Relaxed structures from a DFT study of an O vacancy near the interface of Al2SiO5 on GaN(0001)

They can include metastable forms and reference structures, such as a clean host or a free molecule. Learned potentials proposed many of the starting structures, and made any amorphous part.

A reaction's end (Al30Ga75H5N75O75Si15, charge +1), relaxed in r2SCAN:
275
Lattice="11.4785 0 0 -0.4415 11.47 0 0.5053 -0.5656 23.5528" pbc="T T T"
N 3.571 0.933 0.034
N 0.982 10.146 0.029
N 0.446 1.674 0.065
N 2.674 3.973 0.071
N 8.046 5.562 0.096
N 10.274 7.853 0.066
N 7.228 8.619 0.075
N 9.367 10.876 0.086
Ga 8.443 0.723 0.521
Ga 5.366 1.497 0.51
Ga 3.617 7.549 0.51
Ga 10.659 3.019 0.64
Ga 7.545 3.741 0.564
Ga 4.477 4.528 0.591
Ga 1.396 5.31 0.611
Ga 9.857 6.01 0.611
Ga 6.673 6.837 0.637
Ga 0.582 8.335 0.647
Ga 5.825 9.839 0.568
Ga 2.806 10.56 0.582
Ga 2.226 2.203 0.686
Ga 8.933 9.085 0.74
Ga -0.343 11.384 0.719
N 8.456 0.685 2.497
N 5.382 1.445 2.488
N 7.578 3.738 2.527
N 3.6 7.561 2.521
N 5.83 9.88 2.536
N 2.276 2.193 2.613
N 10.668 2.981 2.591
N 4.491 4.496 2.557
N 1.408 5.293 2.572
N 9.809 6.037 2.571
N 6.705 6.809 2.592
N 0.549 8.331 2.584
N 2.742 10.617 2.551
N -0.361 11.377 2.638
N 8.936 9.098 2.654
Ga 6.698 0.184 3.177
Ga 3.627 0.922 3.193
Ga 0.51 1.702 3.244
Ga 8.893 2.466 3.182
Ga 5.814 3.227 3.172
Ga 2.729 3.998 3.193
Ga 11.126 4.766 3.212
Ga 8.03 5.524 3.185
Ga 4.926 6.289 3.169
Ga 1.87 7.058 3.222
Ga 10.264 7.811 3.232
Ga 7.14 8.592 3.208
Ga 4.062 9.335 3.172
Ga 0.99 10.111 3.231
Ga 9.337 10.896 3.234
N 6.706 0.174 5.143
N 8.907 2.454 5.145
N 5.82 3.221 5.136
N 8.034 5.514 5.147
N 4.933 6.278 5.131
N 4.058 9.34 5.142
N 3.619 0.923 5.158
N 0.521 1.688 5.196
N 2.728 3.981 5.156
N 11.126 4.75 5.165
N 1.854 7.05 5.175
N 10.255 7.816 5.183
N 7.143 8.583 5.166
N 0.972 10.111 5.185
N 9.348 10.884 5.183
Ga 11.56 -0.098 5.825
Ga 8.466 0.681 5.804
Ga 5.38 1.444 5.783
Ga 2.296 2.199 5.803
Ga 10.671 2.968 5.79
Ga 7.584 3.731 5.775
Ga 4.495 4.501 5.772
Ga 1.415 5.261 5.791
Ga 9.8 6.026 5.782
Ga 6.693 6.786 5.764
Ga 3.629 7.553 5.784
Ga 0.543 8.328 5.822
Ga 8.914 9.088 5.794
Ga 5.815 9.856 5.785
Ga 2.741 10.608 5.809
N 5.376 1.442 7.744
N 10.678 2.959 7.75
N 7.589 3.723 7.74
N 4.49 4.494 7.733
N 1.416 5.253 7.747
N 9.809 6.022 7.735
N 6.689 6.774 7.721
N 3.633 7.537 7.733
N 5.813 9.851 7.747
N 11.55 -0.11 7.797
N 8.477 0.672 7.769
N 2.291 2.185 7.779
N 0.554 8.334 7.782
N 8.92 9.076 7.754
N 2.733 10.597 7.779
Ga 8.032 5.525 8.331
Ga 7.142 8.554 8.345
Ga 6.699 0.168 8.36
Ga 3.626 0.904 8.396
Ga 0.511 1.681 8.389
Ga 8.919 2.462 8.383
Ga 5.81 3.233 8.364
Ga 2.738 3.984 8.384
Ga 11.131 4.743 8.36
Ga 4.933 6.264 8.403
Ga 1.882 7.035 8.379
Ga 10.261 7.805 8.367
Ga 4.052 9.299 8.401
Ga 9.336 10.848 8.422
Ga 0.973 10.117 8.45
N 6.694 0.177 10.32
N 5.808 3.243 10.322
N 11.138 4.734 10.321
N 8.048 5.543 10.278
N 1.897 7.02 10.316
N 10.296 7.792 10.319
N 7.131 8.538 10.282
N 3.631 0.889 10.375
N 0.495 1.671 10.364
N 8.928 2.476 10.366
N 2.728 3.975 10.361
N 4.93 6.236 10.373
N 4.052 9.258 10.353
N 9.297 10.834 10.418
N 0.96 10.143 10.47
Ga 5.389 1.449 10.925
Ga 2.283 2.176 10.884
Ga 7.581 3.787 10.87
Ga 1.415 5.269 10.934
Ga 9.814 6.023 10.88
Ga 6.691 6.774 10.933
Ga 0.583 8.291 10.923
Ga 5.82 9.828 10.853
Ga 11.482 -0.088 11.034
Ga 8.434 0.694 10.954
Ga 10.694 2.981 10.983
Ga 4.482 4.485 11.039
Ga 8.889 8.989 10.998
Ga 3.629 7.493 11.125
Ga 2.793 10.556 11.058
H 8.898 8.599 12.477
O 7.536 3.865 12.749
O 9.758 5.665 12.745
O 1.051 8.134 12.715
O 5.947 9.9 12.662
O 5.484 1.762 12.804
O 2.26 2.03 12.755
O 1.165 5.41 12.836
O 6.786 6.492 12.763
O 3.277 10.335 12.814
O 11.089 0.366 12.899
O 8.286 1.034 12.854
O 11.09 3.123 12.901
O 4.186 4.128 12.908
O 3.606 7.031 12.926
Al 7.112 2.294 13.412
Al 0.639 1.753 13.526
Al 11.126 4.804 13.489
Al 3.878 2.141 13.605
Al 8.152 5.475 13.553
Al 2.149 6.591 13.751
Al 9.549 0.222 13.87
O 8.178 10.099 14.027
Si 0.592 8.752 14.135
Si 6.55 10.031 14.074
O 10.517 8.794 14.306
Si 2.874 10.673 14.314
Si 4.259 4.717 14.439
Al 6.291 7.087 14.402
O 1.325 10.144 14.454
O 3.598 0.744 14.622
O 8.067 7.095 14.688
O 5.471 5.638 14.899
Al 8.925 8.616 14.853
O 8.646 4.521 14.966
O 1.174 7.463 15.028
O 5.987 8.775 15.037
O 7.027 2.107 15.127
O 4.15 3.174 15.102
O 2.857 5.341 15.071
O 6.468 -0.315 15.181
H 6.71 0.706 15.181
O 0.864 1.672 15.177
O 11.153 5.212 15.264
O 9.636 0.826 15.44
O 3.589 10 15.699
Si 9.729 4.775 16.072
Al 0.136 6.769 16.423
O 8.827 9.308 16.387
Al 5.329 10 16.443
Al 1.384 1.272 16.727
Si 6.632 2.495 16.674
Al 4.238 2.356 16.768
Al 2.557 4.765 16.864
Al 9.485 1.285 17.047
O 10.011 3.415 16.95
O 9.763 6.156 16.996
O 0.984 10.894 16.963
O 1.519 3.314 17.126
O 6.779 4.019 17.203
O 11.338 8.315 17.188
O 3.103 1.104 17.268
Al 2.819 10.713 17.264
O 1.516 6.123 17.375
O 7.76 1.599 17.554
O 4 3.967 17.634
O 4.034 6.921 17.633
O 6.683 9.846 17.723
O 6.781 6.902 17.77
Si 8.332 9.637 17.834
Al 11.49 3.248 17.929
Si 0.541 9.573 17.864
O 4.454 10.64 17.927
O 11.279 1.427 17.975
O 2.138 9.12 18.101
O 9.397 -0.292 18.237
Al 8.483 6.741 18.268
Al 2.479 7.352 18.36
Al 5.601 4.18 18.524
Si 5.377 7.009 18.557
O 8.698 8.418 18.814
O 11.292 10.192 19.135
Al 5.573 10.116 19.208
Al 10.791 0.132 19.273
O 8.75 5.342 19.329
Al 7.479 1.744 19.387
O 11.233 4.172 19.36
O 5.089 8.382 19.416
O 9.094 2.585 19.53
O 5.388 5.644 19.51
O 6.138 2.845 19.562
Si 9.642 4.133 19.803
O 7.123 0.041 19.884
O 2.086 6.958 19.962
O 10.646 0.895 20.915
O 5.305 10.13 21.099
O 1.714 -0.355 21.29
O 7.564 1.905 21.337
O 1.375 2.576 21.29
O 2.311 4.733 21.269
O 9.37 7.299 21.323
O 2.9 9.045 21.332
O 7.998 9.854 21.329
O 4.568 2.569 21.401
O 10.001 3.837 21.405
O 0.289 6.057 21.448
Si 2.404 6.37 21.433
O 6.365 7.488 21.384
O 0.203 8.672 21.444
Si 6.178 2.92 21.549
Al 0.42 4.25 21.527
O 6.648 4.455 21.475
Al 5.652 5.883 21.521
O 4.041 6.697 21.472
Al 4.606 8.472 21.466
Si 6.738 10.837 21.493
Al 9.369 2.122 21.554
Al 7.923 8.143 21.743
Al 0.801 1.002 21.77
Al 3.016 3.211 21.778
Si 1.501 9.605 21.803
Si 10.863 7.334 21.863
H 4.037 0.373 22.566
H 8.522 5.005 22.629
H 9.878 10.232 22.62
N 7.172 -0.332 23.269
N 2.303 6.53 23.342
N 9.426 1.928 23.44
N 6.283 2.699 23.426
N 11.672 4.181 23.493
N 5.457 5.72 23.528
N 4.617 8.751 23.469

A reaction's end (Al30Ga75H5N75O75Si15, charge +1), relaxed in r2SCAN:
275
Lattice="11.4785 0 0 -0.4415 11.47 0 0.5053 -0.5656 23.5528" pbc="T T T"
N 3.569 0.914 0.043
N 7.222 8.594 0.022
N 0.445 1.665 0.057
N 2.68 3.96 0.082
N 8.058 5.549 0.071
N 10.272 7.848 0.063
N 0.979 10.132 0.054
N 9.364 10.873 0.074
Ga 8.446 0.731 0.488
Ga 5.365 1.486 0.507
Ga 7.55 3.73 0.545
Ga 10.665 3.001 0.649
Ga 4.492 4.508 0.584
Ga 1.413 5.297 0.646
Ga 9.855 6.01 0.624
Ga 6.678 6.82 0.617
Ga 3.622 7.511 0.56
Ga 5.844 9.82 0.572
Ga 2.801 10.549 0.612
Ga 2.222 2.188 0.689
Ga 0.577 8.326 0.667
Ga 8.916 9.08 0.714
Ga -0.348 11.382 0.72
N 8.466 0.685 2.477
N 5.391 1.437 2.486
N 7.59 3.734 2.514
N 3.613 7.548 2.55
N 5.846 9.871 2.536
N 2.286 2.186 2.618
N 10.682 2.974 2.598
N 4.505 4.489 2.556
N 1.425 5.287 2.595
N 9.819 6.034 2.578
N 6.717 6.801 2.579
N 0.558 8.325 2.6
N 8.941 9.094 2.635
N 2.754 10.609 2.57
N -0.35 11.374 2.64
Ga 6.714 0.18 3.171
Ga 3.639 0.919 3.201
Ga 8.904 2.463 3.176
Ga 5.83 3.221 3.167
Ga 2.748 3.987 3.204
Ga 11.137 4.76 3.219
Ga 8.039 5.517 3.183
Ga 4.945 6.276 3.178
Ga 1.88 7.054 3.244
Ga 10.268 7.811 3.234
Ga 7.154 8.582 3.208
Ga 4.079 9.33 3.183
Ga 0.998 10.109 3.242
Ga 9.345 10.893 3.222
Ga 0.523 1.696 3.255
N 6.728 0.174 5.139
N 8.929 2.455 5.139
N 5.841 3.221 5.13
N 8.053 5.511 5.147
N 4.954 6.277 5.139
N 3.638 0.924 5.164
N 0.545 1.688 5.207
N 2.751 3.978 5.167
N 11.148 4.75 5.17
N 1.874 7.052 5.19
N 10.274 7.818 5.185
N 7.164 8.581 5.165
N 4.08 9.341 5.151
N 0.994 10.113 5.194
N 9.372 10.882 5.173
Ga 11.581 -0.099 5.832
Ga 8.492 0.681 5.795
Ga 5.4 1.447 5.782
Ga 2.32 2.198 5.82
Ga 10.692 2.968 5.792
Ga 7.603 3.725 5.774
Ga 4.52 4.498 5.779
Ga 1.438 5.261 5.8
Ga 9.821 6.026 5.782
Ga 6.716 6.785 5.769
Ga 3.652 7.555 5.795
Ga 0.562 8.332 5.829
Ga 8.934 9.091 5.792
Ga 5.839 9.857 5.789
Ga 2.764 10.611 5.819
N 5.399 1.454 7.738
N 7.614 3.716 7.738
N 4.522 4.498 7.739
N 9.84 6.024 7.734
N 6.719 6.776 7.725
N 3.66 7.548 7.745
N 11.586 -0.106 7.808
N 8.517 0.676 7.753
N 2.326 2.19 7.801
N 10.71 2.964 7.752
N 1.45 5.262 7.754
N 0.582 8.347 7.788
N 8.951 9.084 7.75
N 5.846 9.858 7.751
N 2.767 10.608 7.79
Ga 6.735 0.192 8.341
Ga 8.061 5.515 8.322
Ga 7.178 8.558 8.345
Ga 3.667 0.908 8.424
Ga 0.542 1.687 8.397
Ga 8.951 2.461 8.384
Ga 5.837 3.235 8.381
Ga 2.772 3.996 8.394
Ga 11.167 4.747 8.361
Ga 4.959 6.269 8.405
Ga 1.905 7.048 8.389
Ga 10.288 7.812 8.363
Ga 4.084 9.313 8.412
Ga 9.369 10.854 8.425
Ga 1.014 10.125 8.468
N 6.742 0.223 10.273
N 5.833 3.251 10.345
N 11.188 4.738 10.324
N 8.085 5.518 10.262
N 1.915 7.049 10.329
N 10.323 7.796 10.307
N 7.18 8.535 10.285
N 3.683 0.9 10.416
N 0.535 1.683 10.377
N 8.971 2.47 10.361
N 2.769 3.999 10.371
N 4.955 6.248 10.373
N 4.094 9.28 10.366
N 9.348 10.843 10.422
N 1.022 10.155 10.498
Ga 9.846 6.022 10.846
Ga 5.874 9.854 10.824
Ga 2.327 2.197 10.879
Ga 7.617 3.763 10.887
Ga 1.459 5.294 10.949
Ga 6.732 6.761 10.897
Ga 0.597 8.311 10.94
Ga 11.537 -0.082 11.031
Ga 8.472 0.689 10.963
Ga 5.449 1.456 10.978
Ga 10.724 2.991 10.984
Ga 8.93 8.999 11.007
Ga 4.52 4.502 11.065
Ga 3.659 7.516 11.116
Ga 2.863 10.568 11.129
H 9.049 8.681 12.499
O 6.171 10.266 12.521
O 2.294 2.106 12.746
O 9.794 5.644 12.703
O 6.826 6.363 12.697
O 7.624 3.767 12.758
O 0.914 8.183 12.771
O 11.192 0.344 12.931
O 8.458 1.045 12.879
O 5.555 1.813 12.883
O 11.129 3.145 12.927
O 1.21 5.462 12.856
O 3.559 7.095 12.9
O 3.409 10.355 12.893
O 4.193 4.144 12.953
Al 0.708 1.793 13.509
Al 7.215 2.197 13.488
Al 11.174 4.846 13.463
Al 8.188 5.423 13.478
Al 3.915 2.246 13.614
Al 9.623 0.065 13.822
Al 2.134 6.693 13.789
Si 6.491 10.017 14.029
O 8.179 10.078 14.076
Si 0.559 8.86 14.194
Al 6.363 7.013 14.313
Si 2.959 10.774 14.369
Si 4.237 4.769 14.486
O 10.509 9.071 14.531
O 1.42 10.197 14.45
O 3.55 0.862 14.599
O 8.159 7.063 14.602
O 5.94 8.629 14.608
O 8.594 4.544 14.949
O 5.529 5.592 14.884
Al 8.868 8.636 14.926
O 6.457 -0.298 15.01
O 2.912 5.555 15.105
O 1.111 7.569 15.092
O 0.925 1.708 15.202
O 7.504 2.155 15.249
O 3.976 3.245 15.17
O 11.115 5.341 15.219
O 9.966 0.685 15.492
O 3.604 10.307 15.909
Si 9.708 4.887 15.982
Al 11.647 0.626 16.273
Al 8.985 1.93 16.292
Al 11.527 6.852 16.476
O 8.594 9.207 16.497
Si 6.441 2.028 16.623
Al 5.255 11.052 16.552
Al 3.05 2.624 16.689
O 10.024 3.391 16.665
O 0.658 10.703 16.812
O 1.579 3.679 16.856
Al 2.701 5.212 16.989
O 9.668 6.172 16.983
O 6.248 3.561 17.057
Al 2.521 10.834 17.284
O 2.917 1.097 17.436
O 11.104 8.272 17.4
O 1.402 6.323 17.454
O 7.811 1.579 17.571
Al 11.6 3.154 17.649
O 3.821 6.66 17.635
O 6.636 6.677 17.624
O 6.426 10.083 17.712
O 3.782 3.944 17.755
O 11.249 1.396 17.866
Si 8.081 9.646 17.92
Si 0.353 9.544 17.965
O 2.003 9.204 18.12
Al 8.317 6.683 18.237
O 4.155 10.956 18.375
Al 5.398 3.98 18.529
Si 5.269 6.858 18.457
Al 2.404 7.47 18.451
O 8.79 10.987 18.499
H 4.451 0.404 18.669
O 8.241 8.338 18.882
O 11.19 4.142 19.001
Al 10.642 0.224 19.207
O 4.931 8.299 19.163
O 11.275 10.338 19.206
O 8.713 5.271 19.254
Al 5.472 10.013 19.265
Al 7.537 1.685 19.393
O 9.111 2.562 19.533
O 5.312 5.533 19.469
O 6.139 2.748 19.576
Si 9.711 4.102 19.66
O 6.984 0.042 19.967
O 2.064 7.011 20.03
O 10.653 0.928 20.901
O 5.338 9.952 21.103
O 1.764 -0.353 21.329
O 7.613 1.922 21.341
O 1.381 2.581 21.318
O 10.145 3.858 21.274
O 2.316 4.727 21.292
O 9.392 7.277 21.289
O 6.329 7.459 21.315
O 8.009 9.839 21.342
O 4.568 2.553 21.396
O 0.213 8.672 21.449
O 2.915 9.041 21.383
Al 9.41 2.165 21.511
Si 6.195 2.888 21.511
O 6.634 4.434 21.452
Al 5.63 5.846 21.483
O 0.331 6.054 21.481
Si 2.372 6.361 21.477
O 4.022 6.668 21.486
Si 6.725 10.78 21.498
Al 0.459 4.242 21.632
Al 4.574 8.409 21.612
Al 0.797 0.991 21.742
Al 7.913 8.111 21.659
Al 3.025 3.198 21.789
Si 1.508 9.605 21.832
Si 10.873 7.329 21.863
H 4.017 0.348 22.576
H 8.541 5.004 22.604
H 9.88 10.232 22.607
N 7.155 -0.354 23.263
N 9.444 1.945 23.416
N 6.288 2.68 23.413
N 2.306 6.519 23.378
N 11.679 4.177 23.54
N 5.459 5.704 23.519
N 4.615 8.72 23.532

A reaction's end (Al30Ga75H5N75O75Si15, charge +1), relaxed in r2SCAN:
275
Lattice="11.4785 0 0 -0.4415 11.47 0 0.5053 -0.5656 23.5528" pbc="T T T"
N 3.559 0.912 0.038
N 0.974 10.127 0.025
N 0.436 1.655 0.069
N 2.661 3.955 0.084
N 8.032 5.543 0.093
N 10.264 7.836 0.068
N 7.215 8.597 0.072
N 9.357 10.857 0.086
Ga 8.431 0.702 0.524
Ga 5.356 1.474 0.513
Ga 3.609 7.528 0.513
Ga 10.646 3 0.642
Ga 7.528 3.722 0.561
Ga 4.469 4.509 0.593
Ga 1.381 5.292 0.617
Ga 9.846 5.991 0.609
Ga 6.66 6.817 0.638
Ga 5.814 9.819 0.566
Ga 2.797 10.539 0.585
Ga 2.217 2.182 0.696
Ga 0.572 8.318 0.65
Ga 8.919 9.067 0.741
Ga -0.353 11.364 0.723
N 8.448 0.672 2.498
N 5.375 1.432 2.489
N 7.569 3.726 2.524
N 3.594 7.55 2.521
N 5.821 9.868 2.533
N 2.269 2.18 2.619
N 10.66 2.969 2.591
N 4.484 4.485 2.558
N 1.4 5.283 2.574
N 9.801 6.026 2.568
N 6.696 6.798 2.591
N 0.542 8.321 2.585
N 2.735 10.604 2.551
N -0.367 11.364 2.639
N 8.927 9.087 2.653
Ga 6.691 0.171 3.18
Ga 3.621 0.91 3.198
Ga 0.502 1.69 3.247
Ga 8.884 2.455 3.183
Ga 5.806 3.216 3.174
Ga 2.722 3.988 3.195
Ga 11.118 4.755 3.214
Ga 8.022 5.513 3.183
Ga 4.918 6.278 3.173
Ga 1.864 7.049 3.226
Ga 10.256 7.8 3.233
Ga 7.132 8.582 3.21
Ga 4.056 9.325 3.175
Ga 0.984 10.101 3.236
Ga 9.33 10.884 3.237
N 6.703 0.167 5.143
N 8.903 2.449 5.143
N 5.816 3.217 5.135
N 8.031 5.511 5.143
N 4.927 6.277 5.134
N 4.054 9.338 5.143
N 3.617 0.918 5.16
N 0.518 1.683 5.195
N 2.724 3.978 5.155
N 11.123 4.746 5.164
N 1.852 7.049 5.176
N 10.252 7.814 5.182
N 7.138 8.582 5.166
N 0.971 10.109 5.187
N 9.346 10.88 5.184
Ga 11.557 -0.101 5.83
Ga 8.461 0.677 5.808
Ga 5.379 1.44 5.785
Ga 2.292 2.197 5.803
Ga 10.668 2.964 5.79
Ga 7.582 3.728 5.773
Ga 4.491 4.498 5.773
Ga 1.412 5.26 5.792
Ga 9.798 6.024 5.782
Ga 6.691 6.785 5.764
Ga 3.626 7.555 5.792
Ga 0.54 8.328 5.825
Ga 8.91 9.085 5.796
Ga 5.81 9.853 5.794
Ga 2.74 10.605 5.816
N 5.38 1.444 7.741
N 10.681 2.961 7.746
N 7.592 3.726 7.733
N 4.49 4.498 7.732
N 1.417 5.261 7.744
N 9.812 6.028 7.732
N 6.691 6.781 7.716
N 3.632 7.552 7.741
N 11.552 -0.105 7.801
N 8.475 0.674 7.771
N 2.291 2.19 7.774
N 0.556 8.343 7.784
N 8.92 9.08 7.754
N 5.807 9.854 7.756
N 2.735 10.604 7.786
Ga 8.033 5.529 8.325
Ga 6.699 0.17 8.373
Ga 3.63 0.915 8.396
Ga 0.514 1.687 8.394
Ga 8.922 2.465 8.382
Ga 5.814 3.236 8.359
Ga 2.736 3.988 8.38
Ga 11.132 4.747 8.356
Ga 4.935 6.274 8.395
Ga 1.881 7.043 8.383
Ga 10.264 7.812 8.368
Ga 7.142 8.561 8.351
Ga 4.049 9.312 8.429
Ga 9.337 10.851 8.426
Ga 0.977 10.126 8.46
N 6.696 0.183 10.335
N 5.816 3.25 10.312
N 11.145 4.741 10.314
N 8.053 5.551 10.265
N 1.899 7.035 10.321
N 10.307 7.805 10.317
N 7.135 8.552 10.283
N 3.64 0.915 10.364
N 0.505 1.683 10.371
N 8.938 2.485 10.356
N 2.726 3.985 10.354
N 4.935 6.258 10.357
N 4.044 9.286 10.395
N 9.302 10.842 10.417
N 0.972 10.163 10.482
Ga 5.396 1.465 10.936
Ga 2.294 2.189 10.89
Ga 7.589 3.794 10.87
Ga 1.416 5.282 10.932
Ga 9.819 6.033 10.863
Ga 6.699 6.785 10.924
Ga 0.591 8.311 10.931
Ga 5.83 9.838 10.893
Ga 11.483 -0.076 11.038
Ga 8.442 0.707 10.956
Ga 10.699 2.991 10.985
Ga 4.492 4.503 11.003
Ga 8.894 8.999 11.001
Ga 3.635 7.501 11.125
Ga 2.799 10.602 11.084
H 8.923 8.599 12.477
O 7.552 3.862 12.729
O 9.77 5.68 12.719
O 6.793 6.492 12.743
O 1.096 8.217 12.725
O 5.92 9.819 12.694
O 8.304 1.048 12.837
O 5.482 1.778 12.821
O 2.289 1.995 12.774
O 4.183 4.204 12.844
O 1.151 5.46 12.827
O 11.092 0.374 12.896
O 11.125 3.138 12.909
O 3.603 7.061 12.93
O 3.295 10.697 12.868
Al 7.13 2.285 13.443
Al 0.641 1.747 13.528
Al 11.123 4.826 13.488
Al 8.16 5.481 13.522
Al 3.894 2.136 13.603
Al 2.139 6.632 13.747
Al 9.532 0.214 13.865
O 8.16 10.116 14.003
Si 0.617 8.822 14.147
Si 6.508 10.087 14.115
O 10.541 8.892 14.302
Si 4.27 4.798 14.365
Al 6.326 7.126 14.382
Si 2.901 10.798 14.402
O 1.371 10.206 14.491
O 8.106 7.117 14.642
Al 8.927 8.655 14.803
O 3.627 0.873 14.889
O 8.718 4.585 14.929
O 5.477 5.691 14.877
O 4.179 3.249 15.006
O 2.854 5.361 15.045
O 1.179 7.513 15.032
O 7.252 2.396 15.116
O 6.014 8.759 15.064
O 6.448 -0.277 15.161
O 0.951 1.629 15.168
O 11.196 5.236 15.266
O 9.76 0.787 15.437
O 3.605 9.998 15.709
Si 9.76 4.8 16.066
Al 0.144 6.772 16.408
O 8.835 9.292 16.37
Al 5.423 10.086 16.401
Al 4.341 2.291 16.516
Si 6.712 2.493 16.599
Al 1.316 1.28 16.76
Al 2.571 4.717 16.822
Al 9.44 1.181 17.026
O 10.019 3.45 16.951
O 9.786 6.171 17.001
O 1.101 10.907 17.042
O 1.502 3.263 17.145
O 11.342 8.329 17.171
O 6.801 3.973 17.279
Al 2.869 10.481 17.291
O 1.503 6.069 17.361
O 3.14 1.192 17.466
O 7.76 1.552 17.55
O 4.004 3.856 17.554
O 4.014 6.822 17.637
O 6.702 9.826 17.737
O 6.78 6.871 17.782
Si 8.343 9.595 17.82
Al 11.459 3.249 17.939
Si 0.548 9.552 17.888
O 4.472 10.64 17.943
O 11.28 1.407 17.98
O 2.134 9.026 18.12
O 9.41 -0.33 18.23
Al 8.484 6.713 18.261
H 3.208 1.497 18.386
Al 2.472 7.248 18.372
Al 5.566 4.104 18.513
Si 5.367 6.95 18.547
O 8.718 8.388 18.805
O 11.303 10.194 19.14
Al 5.597 10.06 19.206
Al 10.774 0.117 19.288
O 8.757 5.329 19.335
Al 7.462 1.714 19.372
O 11.229 4.137 19.397
O 5.063 8.335 19.388
O 9.076 2.565 19.536
O 5.359 5.582 19.499
O 6.082 2.766 19.572
Si 9.624 4.11 19.815
O 7.13 0.008 19.884
O 2.06 6.919 19.976
O 10.631 0.874 20.922
O 5.311 10.085 21.085
O 1.706 -0.373 21.283
O 7.545 1.873 21.336
O 1.369 2.542 21.279
O 2.296 4.703 21.276
O 9.361 7.275 21.326
O 2.891 9.029 21.318
O 7.996 9.822 21.33
O 4.531 2.515 21.408
O 9.975 3.814 21.418
Si 2.387 6.338 21.449
O 6.354 7.453 21.367
O 0.194 8.652 21.44
Si 6.148 2.875 21.537
Al 0.4 4.226 21.518
O 6.615 4.411 21.461
Al 5.635 5.849 21.511
O 0.277 6.034 21.459
O 4.025 6.669 21.468
Al 4.592 8.441 21.463
Si 6.737 10.808 21.49
Al 9.343 2.1 21.56
Al 7.91 8.112 21.742
Al 0.787 0.977 21.78
Al 2.996 3.185 21.801
Si 1.493 9.585 21.802
Si 10.853 7.314 21.866
H 4.025 0.359 22.57
H 8.511 4.986 22.626
H 9.864 10.212 22.621
N 7.161 -0.356 23.265
N 2.292 6.51 23.345
N 9.412 1.907 23.443
N 6.264 2.674 23.422
N 11.661 4.158 23.49
N 5.447 5.698 23.522
N 4.605 8.729 23.463
